Relaxed structures from a DFT study of Ag on S's site in free-standing monolayer 2H-WS2

They can include metastable forms and reference structures, such as a clean host or a free molecule. Learned potentials proposed many of the starting structures, and made any amorphous part.

A slab (AgS71W36, charge +2, net moment 1 μB), relaxed in r2SCAN+rVV10:
108
Lattice="19.0199 0 0 -9.5099 16.4717 0 0 0 19" pbc="T T F"
S 0.001 1.83 7.63
S 3.165 1.847 7.66
S 6.334 1.836 7.697
S 9.509 1.834 7.7
S 12.686 1.837 7.694
S 15.856 1.846 7.657
S -1.596 4.562 7.657
S 1.597 4.562 7.659
S 4.755 4.575 7.698
S 7.924 4.576 7.703
S 11.095 4.576 7.701
S 14.265 4.576 7.695
S -3.173 7.312 7.695
S 0 7.314 7.687
S 3.174 7.311 7.697
S 6.341 7.318 7.703
S 9.509 7.32 7.704
S 12.679 7.319 7.701
S -4.76 10.064 7.7
S -1.587 10.062 7.694
S 1.588 10.061 7.695
S 4.76 10.063 7.701
S 7.927 10.065 7.702
S 11.093 10.066 7.702
S -6.349 12.813 7.697
S -3.175 12.811 7.695
S 0 12.811 7.694
S 3.176 12.811 7.694
S 6.35 12.812 7.696
S 9.511 12.81 7.697
S -7.941 15.553 7.66
S -4.76 15.559 7.689
S -1.587 15.561 7.695
S 1.588 15.56 7.694
S 4.761 15.559 7.686
S 7.944 15.553 7.658
W 0.001 0.029 9.193
W 3.144 0.015 9.229
W 15.877 0.015 9.227
W -1.559 2.73 9.193
W 1.561 2.731 9.194
W 0.001 5.459 9.228
W 6.332 0.004 9.254
W 9.511 0.002 9.256
W 12.689 0.005 9.251
W 4.741 2.747 9.256
W 7.92 2.746 9.262
W 11.1 2.746 9.26
W 14.28 2.746 9.252
W 3.164 5.477 9.256
W 6.338 5.488 9.264
W 9.51 5.489 9.264
W 12.682 5.489 9.261
W 15.855 5.477 9.252
W -4.754 8.231 9.26
W -1.585 8.226 9.251
W 1.585 8.225 9.253
W 4.754 8.231 9.262
W 7.924 8.236 9.265
W 11.094 8.235 9.264
W -6.344 10.984 9.262
W -3.172 10.979 9.256
W 0.001 10.977 9.253
W 3.172 10.98 9.256
W 6.344 10.984 9.261
W 9.51 10.983 9.263
W -4.763 13.73 9.254
W -1.588 13.728 9.254
W 1.589 13.727 9.253
W 4.765 13.731 9.251
W 7.934 13.738 9.254
W 11.086 13.737 9.255
S 3.112 1.826 10.792
S 6.326 1.829 10.818
S 9.511 1.829 10.819
S 12.695 1.829 10.815
S 15.908 1.825 10.789
S -1.552 4.527 10.79
S 1.552 4.527 10.791
S 4.747 4.571 10.822
S 7.923 4.573 10.825
S 11.098 4.573 10.823
S 14.272 4.571 10.818
S -3.163 7.308 10.815
S 0 7.293 10.801
S 3.162 7.309 10.818
S 6.337 7.319 10.825
S 9.51 7.32 10.825
S 12.683 7.319 10.823
S -4.755 10.065 10.819
S -1.584 10.059 10.813
S 1.584 10.059 10.813
S 4.755 10.066 10.82
S 7.925 10.069 10.824
S 11.095 10.068 10.824
S -6.347 12.823 10.818
S -3.175 12.814 10.814
S 0.001 12.811 10.812
S 3.176 12.816 10.813
S 6.347 12.824 10.816
S 9.51 12.819 10.821
S -7.95 15.609 10.792
S -4.778 15.569 10.804
S -1.59 15.559 10.814
S 1.593 15.559 10.812
S 4.78 15.57 10.8
S 7.951 15.609 10.79
Ag 0.005 1.831 11.37

A slab (AgS71W36, charge +1), relaxed in r2SCAN+rVV10:
108
Lattice="19.0199 0 0 -9.5099 16.4717 0 0 0 19" pbc="T T F"
S 0 1.83 7.638
S 3.17 1.846 7.668
S 6.34 1.837 7.714
S 9.51 1.835 7.721
S 12.682 1.837 7.713
S 15.851 1.847 7.669
S -1.599 4.567 7.669
S 1.599 4.566 7.669
S 4.761 4.578 7.714
S 7.927 4.578 7.726
S 11.094 4.578 7.726
S 14.26 4.579 7.714
S -3.176 7.317 7.714
S 0 7.32 7.703
S 3.176 7.316 7.714
S 6.344 7.32 7.726
S 9.51 7.321 7.731
S 12.677 7.321 7.726
S -4.759 10.063 7.722
S -1.587 10.064 7.713
S 1.589 10.064 7.713
S 4.76 10.063 7.722
S 7.927 10.063 7.726
S 11.094 10.063 7.727
S -6.346 12.807 7.714
S -3.172 12.809 7.713
S 0.001 12.811 7.713
S 3.174 12.81 7.713
S 6.347 12.808 7.714
S 9.51 12.804 7.715
S -7.939 15.548 7.669
S 7.941 15.549 7.669
S -4.755 15.556 7.703
S -1.584 15.56 7.713
S 1.586 15.56 7.713
S 4.757 15.557 7.702
W 0.001 0.027 9.201
W 3.145 0.015 9.24
W 15.877 0.015 9.24
W -1.56 2.732 9.201
W 1.562 2.731 9.201
W 0 5.46 9.24
W 6.334 0.004 9.271
W 9.511 0.002 9.278
W 12.687 0.005 9.271
W 4.743 2.747 9.27
W 7.922 2.746 9.285
W 11.1 2.746 9.285
W 14.278 2.747 9.27
W -3.165 5.479 9.27
W 3.165 5.478 9.27
W 6.339 5.489 9.287
W 9.51 5.49 9.293
W 12.681 5.49 9.287
W -4.754 8.232 9.286
W -1.586 8.228 9.271
W 1.586 8.228 9.271
W 4.754 8.232 9.285
W 7.925 8.235 9.293
W 11.095 8.235 9.293
W -6.342 10.984 9.286
W -3.171 10.98 9.279
W 0.001 10.978 9.275
W 3.172 10.98 9.279
W 6.343 10.984 9.285
W 9.51 10.982 9.288
W -7.932 13.736 9.271
W -4.762 13.729 9.271
W -1.587 13.728 9.275
W 1.589 13.728 9.274
W 4.763 13.73 9.271
W 7.933 13.737 9.27
S 3.111 1.825 10.803
S 6.325 1.828 10.838
S 9.511 1.828 10.845
S 12.696 1.829 10.838
S 15.91 1.826 10.803
S -1.551 4.526 10.803
S 1.552 4.525 10.803
S 4.746 4.57 10.84
S 14.275 4.57 10.84
S -3.161 7.308 10.839
S 0 7.293 10.819
S 3.161 7.307 10.838
S -4.753 10.067 10.846
S -1.583 10.059 10.837
S 1.584 10.059 10.837
S 4.754 10.067 10.846
S -6.346 12.825 10.839
S -3.174 12.816 10.837
S 0.001 12.811 10.836
S 3.176 12.816 10.837
S 6.347 12.825 10.838
S 9.51 12.822 10.841
S -7.95 15.61 10.803
S -4.779 15.57 10.819
S -1.591 15.558 10.837
S 1.593 15.559 10.836
S 4.78 15.57 10.819
S 7.952 15.61 10.803
S 7.922 4.572 10.853
S 11.099 4.572 10.852
S 6.336 7.319 10.853
S 9.51 7.32 10.857
S 12.684 7.319 10.853
S 7.924 10.07 10.853
S 11.096 10.07 10.853
Ag 0.004 1.83 11.362

A slab (AgS71W36, net moment 1 μB), relaxed in r2SCAN+rVV10:
108
Lattice="19.0199 0 0 -9.5099 16.4717 0 0 0 19" pbc="T T F"
S 0.005 1.839 7.658
S 3.206 1.827 7.655
S 6.354 1.83 7.711
S 9.513 1.831 7.723
S 12.674 1.832 7.716
S 15.829 1.832 7.668
S -1.592 4.563 7.687
S 1.597 4.593 7.664
S 4.769 4.583 7.708
S 7.934 4.58 7.726
S 11.097 4.579 7.73
S 14.262 4.578 7.723
S -3.174 7.314 7.729
S -0.002 7.315 7.717
S 3.178 7.325 7.716
S 6.348 7.328 7.73
S 9.515 7.327 7.739
S 12.68 7.324 7.739
S -4.76 10.065 7.741
S -1.589 10.061 7.73
S 1.585 10.063 7.725
S 4.761 10.068 7.731
S 7.931 10.072 7.739
S 11.095 10.071 7.744
S -6.35 12.815 7.735
S -3.174 12.805 7.729
S -0.003 12.805 7.725
S 3.169 12.805 7.723
S 6.347 12.812 7.727
S 9.512 12.816 7.736
S 4.745 15.548 7.706
S -7.945 15.563 7.698
S -4.753 15.55 7.712
S -1.584 15.551 7.72
S 1.58 15.552 7.718
S 7.936 15.553 7.688
W -0.03 0.05 9.233
W 1.622 2.736 9.176
W 17.419 2.688 9.209
W 3.16 0.02 9.251
W 6.34 0.002 9.276
W 12.678 -0.001 9.276
W 15.853 0.008 9.251
W 4.759 2.744 9.26
W 7.927 2.745 9.284
W 11.097 2.744 9.287
W 14.269 2.738 9.273
W 0.007 5.459 9.252
W 3.172 5.484 9.261
W 6.345 5.492 9.284
W 9.513 5.492 9.296
W 12.682 5.488 9.294
W 15.856 5.473 9.278
W -4.751 8.23 9.301
W -1.584 8.224 9.287
W 1.586 8.226 9.281
W 4.756 8.234 9.29
W 7.928 8.24 9.3
W 11.097 8.239 9.305
W -6.342 10.989 9.304
W -3.171 10.978 9.297
W -0.001 10.975 9.289
W 3.17 10.978 9.289
W 6.342 10.987 9.297
W 9.51 10.99 9.304
W -7.934 13.747 9.291
W -4.759 13.73 9.288
W -1.587 13.724 9.287
W 1.584 13.723 9.284
W 4.755 13.726 9.281
W 7.928 13.743 9.288
W -0.001 16.469 9.283
S 3.137 1.834 10.809
S 6.331 1.831 10.837
S 9.51 1.827 10.848
S 12.688 1.825 10.842
S 15.88 1.809 10.825
S -1.554 4.499 10.805
S 1.573 4.515 10.8
S 4.751 4.569 10.83
S 14.275 4.563 10.845
S 0.004 7.286 10.831
S 3.165 7.303 10.841
S 1.584 10.054 10.849
S 0 12.809 10.849
S 3.171 12.812 10.847
S -7.955 15.631 10.817
S -4.771 15.573 10.83
S -1.59 15.558 10.845
S 1.587 15.556 10.843
S 4.763 15.564 10.829
S 7.928 15.615 10.827
S 7.924 4.572 10.851
S 11.098 4.57 10.856
S -3.158 7.299 10.852
S 6.338 7.318 10.854
S 9.511 7.32 10.863
S 12.685 7.316 10.863
S -4.753 10.066 10.862
S -1.582 10.055 10.853
S 4.753 10.065 10.854
S 7.923 10.072 10.864
S 11.095 10.073 10.868
S -6.347 12.833 10.857
S -3.173 12.815 10.853
S 6.341 12.827 10.851
S 9.508 12.832 10.859
Ag 0.021 1.868 11.345

A slab (AgS71W36, charge +1), relaxed in HSE06:
108
Lattice="18.9535 0 0 -9.4768 16.4142 0 0 0 19" pbc="T T F"
S 0.001 1.823 7.608
S 3.153 1.842 7.637
S 15.801 1.842 7.634
S -1.593 4.545 7.634
S 1.593 4.544 7.636
S -7.916 15.498 7.637
S 7.918 15.497 7.636
S 6.314 1.831 7.671
S 9.476 1.829 7.674
S 12.639 1.831 7.668
S 4.741 4.561 7.673
S 7.897 4.562 7.679
S 11.055 4.562 7.678
S 14.211 4.562 7.671
S -3.164 7.289 7.669
S 0 7.291 7.66
S 3.164 7.288 7.67
S 6.32 7.294 7.679
S 9.476 7.295 7.682
S 12.632 7.295 7.678
S -4.744 10.028 7.674
S -1.582 10.028 7.666
S 1.582 10.028 7.666
S 4.743 10.028 7.674
S 7.899 10.028 7.679
S 11.054 10.029 7.679
S -6.326 12.765 7.671
S -3.163 12.766 7.667
S 0 12.767 7.665
S 3.163 12.765 7.666
S 6.327 12.765 7.67
S 9.477 12.763 7.673
S -4.742 15.504 7.662
S -1.581 15.506 7.667
S 1.58 15.506 7.665
S 4.743 15.504 7.659
W 0 0.031 9.169
W 3.133 0.014 9.201
W 6.312 0.004 9.223
W 9.477 0.001 9.226
W 12.642 0.004 9.22
W 15.821 0.015 9.198
W -1.552 2.72 9.167
W 1.552 2.72 9.169
W 4.726 2.738 9.227
W 7.893 2.736 9.234
W 11.06 2.736 9.233
W 14.228 2.738 9.224
W 0 5.442 9.198
W 3.154 5.459 9.226
W 6.316 5.47 9.237
W 9.476 5.471 9.239
W 12.636 5.471 9.235
W 15.798 5.46 9.224
W -4.738 8.203 9.233
W -1.58 8.2 9.221
W 1.58 8.2 9.222
W 4.737 8.203 9.234
W 7.897 8.207 9.24
W 11.056 8.207 9.239
W -6.321 10.945 9.234
W -3.16 10.942 9.226
W 0 10.94 9.222
W 3.16 10.942 9.226
W 6.321 10.945 9.234
W 9.476 10.943 9.237
W -4.745 13.681 9.223
W -1.582 13.68 9.222
W 1.582 13.68 9.221
W 4.746 13.681 9.221
W 7.905 13.688 9.226
W 11.048 13.687 9.227
S 3.106 1.818 10.76
S 6.306 1.822 10.786
S 9.477 1.822 10.788
S 12.648 1.822 10.783
S 15.847 1.819 10.757
S -1.549 4.517 10.757
S 1.548 4.517 10.759
S 4.732 4.556 10.791
S 7.895 4.557 10.796
S 11.059 4.557 10.795
S 14.221 4.556 10.788
S -3.151 7.285 10.784
S 0 7.271 10.767
S 3.151 7.285 10.785
S 6.314 7.294 10.796
S 9.477 7.295 10.798
S 12.639 7.294 10.795
S -4.737 10.031 10.789
S -1.578 10.025 10.78
S 1.578 10.026 10.78
S 4.736 10.032 10.789
S 7.896 10.033 10.796
S 11.057 10.033 10.796
S -6.322 12.777 10.787
S -3.162 12.77 10.781
S 0 12.767 10.778
S 3.163 12.771 10.78
S 6.322 12.778 10.785
S 9.477 12.773 10.791
S -7.919 15.55 10.76
S -4.759 15.514 10.769
S -1.584 15.503 10.781
S 1.585 15.503 10.78
S 4.759 15.515 10.767
S 7.918 15.55 10.759
Ag 0.002 1.825 11.392

A slab (AgS71W36, net moment 1 μB), relaxed in HSE06:
108
Lattice="18.9535 0 0 -9.4768 16.4142 0 0 0 19" pbc="T T F"
S 0.005 1.834 7.631
S 3.193 1.822 7.626
S 15.776 1.829 7.64
S 1.59 4.574 7.637
S 6.33 1.825 7.676
S 9.479 1.825 7.686
S 12.63 1.826 7.681
S -1.587 4.546 7.66
S 4.751 4.567 7.675
S 7.905 4.564 7.689
S 11.057 4.564 7.693
S 14.212 4.563 7.688
S -3.163 7.288 7.693
S -0.003 7.288 7.684
S 3.165 7.299 7.682
S 6.325 7.302 7.692
S 9.481 7.302 7.7
S 12.635 7.299 7.701
S -4.744 10.03 7.703
S -1.584 10.025 7.693
S 1.579 10.027 7.689
S 4.744 10.033 7.694
S 7.902 10.037 7.701
S 11.055 10.037 7.705
S -6.33 12.772 7.698
S -3.164 12.761 7.692
S -0.003 12.76 7.688
S 3.158 12.761 7.686
S 6.326 12.769 7.692
S 9.478 12.773 7.701
S -7.921 15.512 7.67
S -4.738 15.497 7.678
S -1.579 15.498 7.683
S 1.575 15.498 7.681
S 4.73 15.495 7.672
S 7.913 15.503 7.661
W 1.615 2.722 9.147
W 3.149 0.019 9.216
W 6.317 0.002 9.236
W 12.633 -0.001 9.235
W 15.797 0.009 9.215
W -0.027 0.056 9.205
W 4.742 2.735 9.223
W 7.899 2.736 9.243
W 11.057 2.735 9.246
W 14.217 2.73 9.236
W 17.359 2.679 9.179
W 0.004 5.441 9.219
W 3.161 5.465 9.225
W 6.322 5.473 9.243
W 15.799 5.455 9.241
W -1.579 8.196 9.247
W 1.58 8.198 9.242
W 4.739 8.206 9.249
W -0.001 10.937 9.247
W 3.158 10.94 9.247
W -4.743 13.682 9.247
W -1.582 13.676 9.245
W 1.578 13.676 9.242
W 4.738 13.679 9.24
W -0.001 16.412 9.241
W 9.479 5.473 9.253
W 12.636 5.47 9.253
W -4.736 8.202 9.258
W 7.899 8.212 9.257
W 11.058 8.211 9.261
W -3.16 10.94 9.254
W 6.32 10.949 9.255
W -6.321 10.951 9.261
W 9.477 10.952 9.262
W -7.907 13.699 9.253
W 7.901 13.696 9.25
S 3.133 1.826 10.772
S 6.311 1.824 10.793
S 9.476 1.821 10.801
S 12.641 1.818 10.797
S 15.818 1.803 10.786
S -1.554 4.49 10.768
S 1.57 4.504 10.762
S 14.221 4.549 10.802
S 4.736 4.554 10.788
S 7.896 4.557 10.805
S 11.058 4.555 10.809
S -3.15 7.276 10.808
S 0.003 7.264 10.789
S 3.155 7.279 10.798
S 6.316 7.293 10.808
S 9.477 7.295 10.815
S 12.639 7.292 10.816
S -4.737 10.031 10.815
S -1.577 10.021 10.807
S 1.578 10.021 10.803
S 4.737 10.031 10.808
S 7.895 10.037 10.817
S 11.056 10.037 10.82
S -6.324 12.786 10.811
S -3.162 12.77 10.806
S -0.001 12.764 10.802
S 3.159 12.768 10.801
S 6.318 12.782 10.806
S 9.474 12.785 10.815
S -4.752 15.517 10.786
S -1.584 15.504 10.798
S 1.581 15.501 10.797
S 4.745 15.509 10.785
S -7.923 15.571 10.779
S 7.898 15.559 10.787
Ag 0.018 1.861 11.374

A slab (AgS71W36, charge -1, net moment 2 μB), relaxed in r2SCAN+rVV10:
108
Lattice="19.0199 0 0 -9.5099 16.4717 0 0 0 19" pbc="T T F"
S 0.001 1.83 7.693
S 3.193 1.825 7.685
S 6.347 1.83 7.733
S 9.51 1.83 7.743
S 12.674 1.83 7.732
S 15.829 1.825 7.685
S -1.592 4.597 7.685
S 1.592 4.596 7.685
S 4.76 4.578 7.731
S 7.927 4.575 7.745
S 11.093 4.575 7.744
S 14.26 4.578 7.731
S -3.173 7.326 7.732
S 0 7.329 7.725
S 3.174 7.326 7.732
S 6.341 7.322 7.745
S 9.51 7.32 7.749
S 12.679 7.322 7.744
S -4.755 10.066 7.743
S -1.585 10.07 7.737
S 1.586 10.07 7.738
S 4.756 10.066 7.743
S 7.925 10.064 7.744
S 11.096 10.064 7.745
S -6.336 12.805 7.732
S -3.166 12.809 7.738
S 0.001 12.811 7.74
S 3.167 12.809 7.738
S 6.338 12.805 7.732
S 9.511 12.805 7.731
S -7.91 15.541 7.686
S 7.91 15.539 7.684
S -4.747 15.552 7.726
S -1.581 15.555 7.738
S 1.582 15.555 7.738
S 4.749 15.552 7.725
W 1.603 2.754 9.212
W 17.42 2.755 9.213
W 9.508 16.452 9.212
W 3.16 0.007 9.266
W 6.341 -0.001 9.294
W 12.68 -0.001 9.293
W 15.862 0.005 9.265
W 4.749 2.739 9.282
W 7.923 2.743 9.305
W 11.097 2.743 9.304
W 14.271 2.739 9.281
W -3.162 5.488 9.281
W -0.001 5.478 9.265
W 3.162 5.488 9.282
W 6.338 5.489 9.302
W 9.51 5.489 9.309
W 12.682 5.489 9.302
W -4.752 8.235 9.304
W -1.584 8.236 9.293
W 1.585 8.236 9.294
W 4.753 8.235 9.304
W 7.924 8.236 9.309
W 11.096 8.236 9.309
W -6.339 10.983 9.304
W -3.168 10.982 9.303
W 0.001 10.981 9.302
W 3.169 10.982 9.303
W 6.34 10.983 9.304
W 9.51 10.983 9.302
W -7.922 13.734 9.282
W -4.754 13.726 9.294
W -1.585 13.726 9.302
W 1.586 13.726 9.302
W 4.755 13.726 9.293
W 7.924 13.734 9.282
W 0 16.47 9.303
S 3.123 1.829 10.829
S 15.898 1.829 10.828
S -1.56 4.535 10.828
S 1.56 4.534 10.828
S 4.741 4.568 10.849
S 14.279 4.567 10.848
S 0 7.302 10.842
S 9.511 12.827 10.849
S -7.948 15.599 10.827
S -4.77 15.565 10.842
S 4.772 15.565 10.841
S 7.948 15.597 10.828
S 6.326 1.827 10.858
S 9.511 1.828 10.866
S 12.695 1.828 10.857
S 7.92 4.572 10.868
S 11.1 4.572 10.867
S -3.16 7.309 10.857
S 3.161 7.309 10.857
S 6.335 7.318 10.868
S 9.51 7.32 10.872
S 12.685 7.317 10.868
S -4.753 10.067 10.866
S -1.583 10.062 10.863
S 1.584 10.062 10.863
S 4.754 10.067 10.866
S 7.925 10.071 10.868
S 11.095 10.071 10.868
S -6.345 12.825 10.857
S -3.172 12.814 10.863
S 0.001 12.811 10.864
S 3.174 12.815 10.863
S 6.346 12.825 10.857
S -1.589 15.557 10.863
S 1.59 15.557 10.863
Ag 0.003 1.83 11.316

A slab (AgS71W36, charge -1), relaxed in r2SCAN+rVV10:
108
Lattice="19.0199 0 0 -9.5099 16.4717 0 0 0 19" pbc="T T F"
S 0.016 1.842 7.673
S 3.223 1.831 7.664
S 6.363 1.832 7.718
S 9.516 1.83 7.736
S 12.673 1.83 7.732
S 15.818 1.821 7.68
S -1.579 4.538 7.718
S 1.612 4.613 7.667
S 4.784 4.591 7.71
S 7.945 4.582 7.737
S 11.106 4.579 7.748
S 14.272 4.572 7.745
S -3.168 7.304 7.747
S -0.002 7.315 7.724
S 3.183 7.336 7.72
S 6.356 7.335 7.739
S -1.593 10.058 7.745
S 1.58 10.064 7.733
S 4.76 10.071 7.739
S -6.354 12.822 7.749
S -3.179 12.805 7.744
S -0.011 12.802 7.736
S 3.158 12.8 7.73
S 6.34 12.809 7.736
S 9.511 12.823 7.75
S -1.587 15.55 7.731
S 1.57 15.549 7.728
S 4.722 15.537 7.706
S 7.908 15.54 7.687
S -7.955 15.583 7.721
S -4.756 15.554 7.721
S 9.523 7.33 7.755
S 12.687 7.321 7.76
S -4.76 10.063 7.759
S 7.934 10.076 7.751
S 11.098 10.074 7.762
W 18.907 0.056 9.245
W 17.41 2.619 9.235
W 1.642 2.766 9.169
W 3.172 0.04 9.26
W 6.338 0.002 9.285
W 7.931 2.746 9.295
W 11.098 2.741 9.303
W 14.27 2.727 9.293
W 4.771 2.751 9.26
W -3.152 5.463 9.297
W 0.033 5.465 9.261
W 3.184 5.497 9.261
W 6.354 5.498 9.29
W 9.521 5.493 9.31
W 12.69 5.483 9.314
W -4.745 8.228 9.319
W -1.58 8.221 9.301
W 1.586 8.229 9.287
W 4.759 8.239 9.297
W 7.932 8.245 9.312
W 11.103 8.241 9.322
W -6.341 10.995 9.32
W -3.172 10.979 9.312
W -0.004 10.974 9.3
W 3.165 10.976 9.297
W 6.339 10.987 9.306
W 9.51 10.996 9.318
W -4.762 13.736 9.301
W -1.591 13.724 9.3
W 1.576 13.72 9.293
W 4.743 13.721 9.288
W 7.915 13.744 9.297
W -7.938 13.758 9.3
W -0.005 16.468 9.295
W 3.158 16.463 9.286
W 6.311 16.458 9.258
S 6.332 1.833 10.846
S 3.141 1.857 10.815
S -1.534 4.468 10.807
S 1.595 4.526 10.811
S 4.759 4.575 10.831
S 0.01 7.285 10.842
S 3.169 7.308 10.848
S -4.775 15.581 10.842
S 4.742 15.55 10.841
S -7.984 15.658 10.811
S 9.509 1.825 10.86
S 12.685 1.816 10.857
S 15.868 1.776 10.856
S 7.927 4.575 10.861
S 11.103 4.568 10.872
S 14.286 4.555 10.864
S -3.149 7.291 10.869
S 6.341 7.322 10.862
S 9.514 7.323 10.877
S 12.69 7.314 10.88
S -4.752 10.067 10.878
S -1.582 10.054 10.867
S 1.583 10.053 10.858
S 4.751 10.066 10.862
S 7.923 10.077 10.875
S 11.096 10.079 10.882
S -6.352 12.845 10.87
S -3.177 12.818 10.866
S -0.005 12.807 10.86
S 3.162 12.807 10.855
S 6.332 12.825 10.859
S 9.505 12.843 10.868
S -1.595 15.559 10.856
S 1.578 15.551 10.854
S 7.889 15.608 10.857
Ag 0.073 1.882 11.336

A slab (AgS71W36, charge -1, net moment 2 μB), relaxed in HSE06:
108
Lattice="18.9535 0 0 -9.4768 16.4142 0 0 0 19" pbc="T T F"
S 0 1.824 7.666
S 3.178 1.819 7.657
S 6.323 1.824 7.694
S 9.477 1.824 7.703
S 12.632 1.824 7.696
S 15.776 1.819 7.658
S -1.585 4.578 7.658
S 1.585 4.579 7.657
S 4.741 4.561 7.695
S 7.899 4.559 7.703
S 11.056 4.559 7.703
S 14.212 4.561 7.696
S -3.161 7.299 7.695
S 0 7.3 7.692
S 3.161 7.299 7.695
S 6.318 7.296 7.703
S 9.477 7.295 7.706
S 12.636 7.296 7.703
S -4.738 10.031 7.703
S -1.579 10.033 7.699
S 1.58 10.034 7.699
S 4.739 10.031 7.703
S 7.897 10.03 7.703
S 11.057 10.03 7.703
S -6.315 12.762 7.694
S -3.156 12.765 7.698
S 0 12.767 7.7
S 3.157 12.765 7.699
S 6.316 12.763 7.695
S 9.477 12.763 7.695
S -7.884 15.489 7.657
S -4.734 15.5 7.691
S -1.577 15.501 7.698
S 1.577 15.501 7.699
S 4.734 15.5 7.692
S 7.883 15.488 7.658
W 3.15 0.006 9.231
W 15.805 0.005 9.232
W 1.595 2.744 9.184
W 4.735 2.731 9.243
W 14.219 2.731 9.244
W 17.359 2.744 9.185
W -3.153 5.47 9.244
W 0 5.46 9.232
W 3.153 5.47 9.243
W -7.895 13.684 9.243
W 7.896 13.684 9.243
W 9.476 16.397 9.184
W 6.319 0 9.251
W 12.635 -0.001 9.253
W 7.896 2.734 9.259
W 11.058 2.734 9.26
W 6.317 5.471 9.257
W 9.477 5.47 9.262
W 12.637 5.471 9.258
W -4.736 8.206 9.26
W -1.579 8.208 9.253
W 1.58 8.208 9.252
W 4.736 8.206 9.259
W 7.897 8.207 9.262
W 11.057 8.207 9.262
W -6.317 10.945 9.259
W -3.157 10.944 9.258
W 0 10.943 9.257
W 3.158 10.944 9.259
W 6.318 10.945 9.259
W 9.477 10.944 9.257
W -4.738 13.678 9.252
W -1.579 13.678 9.257
W 1.58 13.679 9.257
W 4.738 13.678 9.253
W 0 16.413 9.258
S 3.12 1.824 10.789
S 6.307 1.822 10.81
S 9.477 1.822 10.816
S 12.647 1.822 10.811
S 15.835 1.823 10.79
S -1.559 4.525 10.79
S 1.56 4.525 10.789
S 4.729 4.554 10.803
S 7.894 4.557 10.817
S 11.059 4.557 10.818
S 14.225 4.554 10.805
S -3.152 7.287 10.811
S 0 7.281 10.799
S 3.152 7.286 10.811
S 6.315 7.293 10.817
S 9.477 7.295 10.819
S 12.639 7.293 10.818
S -4.737 10.032 10.816
S -1.578 10.028 10.815
S 1.578 10.028 10.815
S 4.737 10.032 10.817
S 7.898 10.034 10.817
S 11.056 10.035 10.817
S -6.322 12.777 10.81
S -3.161 12.769 10.814
S 0 12.767 10.815
S 3.161 12.769 10.815
S 6.322 12.777 10.811
S 9.477 12.778 10.804
S -7.916 15.537 10.789
S -4.751 15.509 10.798
S -1.583 15.503 10.814
S 1.583 15.503 10.815
S 4.751 15.509 10.799
S 7.917 15.536 10.79
Ag 0.002 1.824 11.343

A slab (AgS71W36, charge -1), relaxed in HSE06:
108
Lattice="18.9535 0 0 -9.4768 16.4142 0 0 0 19" pbc="T T F"
S 0.015 1.835 7.642
S 3.209 1.826 7.636
S 1.605 4.595 7.64
S 6.339 1.826 7.684
S 9.483 1.825 7.7
S 12.631 1.825 7.698
S 15.767 1.818 7.652
S -1.572 4.517 7.692
S 4.766 4.575 7.677
S 7.916 4.567 7.701
S 11.067 4.563 7.712
S 14.224 4.556 7.712
S -3.156 7.276 7.713
S -0.002 7.287 7.691
S 3.171 7.309 7.686
S 6.333 7.309 7.702
S 9.49 7.304 7.717
S 12.643 7.295 7.723
S -4.744 10.028 7.722
S -1.588 10.022 7.708
S 1.574 10.027 7.697
S 4.743 10.035 7.702
S 7.906 10.041 7.714
S 11.059 10.04 7.724
S -6.333 12.779 7.713
S -3.169 12.762 7.708
S -0.012 12.758 7.699
S 3.147 12.756 7.692
S 6.319 12.765 7.701
S 9.478 12.78 7.715
S -7.932 15.534 7.694
S -4.742 15.502 7.688
S -1.583 15.497 7.694
S 1.565 15.495 7.691
S 4.706 15.483 7.671
S 7.884 15.488 7.658
W 1.632 2.755 9.139
W 3.16 0.041 9.225
W 6.316 0.003 9.246
W 18.837 0.062 9.215
W 17.354 2.604 9.207
W 4.755 2.743 9.224
W 0.033 5.446 9.228
W 3.174 5.478 9.225
W 1.581 8.2 9.248
W 4.725 13.673 9.247
W 3.146 16.406 9.245
W 6.288 16.4 9.22
W 7.904 2.737 9.255
W 11.059 2.732 9.263
W 14.22 2.719 9.256
W -3.142 5.444 9.26
W 6.332 5.479 9.251
W 9.487 5.474 9.269
W 12.646 5.465 9.274
W -4.729 8.199 9.278
W -1.575 8.193 9.262
W 4.743 8.211 9.257
W 7.905 8.216 9.27
W 11.064 8.213 9.28
W -3.161 10.941 9.27
W -0.004 10.936 9.259
W 3.154 10.938 9.255
W 6.317 10.949 9.265
W -6.32 10.956 9.278
W 9.476 10.957 9.276
W -7.912 13.71 9.262
W -4.746 13.689 9.261
W -1.586 13.677 9.258
W 1.57 13.672 9.251
W 7.887 13.696 9.26
W -0.006 16.411 9.253
S 6.312 1.827 10.803
S 9.476 1.819 10.815
S 12.639 1.81 10.813
S 15.808 1.766 10.816
S 3.135 1.852 10.776
S -1.531 4.457 10.769
S 1.593 4.514 10.774
S 14.234 4.541 10.822
S 4.744 4.561 10.79
S 7.9 4.559 10.816
S 11.063 4.552 10.827
S -3.139 7.268 10.825
S 0.011 7.262 10.8
S 3.159 7.285 10.804
S 6.32 7.297 10.817
S 9.481 7.298 10.83
S 12.645 7.29 10.834
S -4.736 10.032 10.832
S -1.577 10.02 10.821
S 1.577 10.019 10.812
S 4.734 10.032 10.817
S 7.895 10.042 10.829
S 11.057 10.043 10.835
S -6.33 12.799 10.826
S -3.166 12.773 10.82
S -0.006 12.763 10.813
S 3.15 12.763 10.809
S 6.308 12.779 10.815
S 9.471 12.796 10.825
S -4.757 15.526 10.799
S -1.589 15.504 10.811
S 1.572 15.496 10.808
S 4.723 15.495 10.797
S -7.955 15.6 10.771
S 7.855 15.551 10.816
Ag 0.07 1.871 11.364
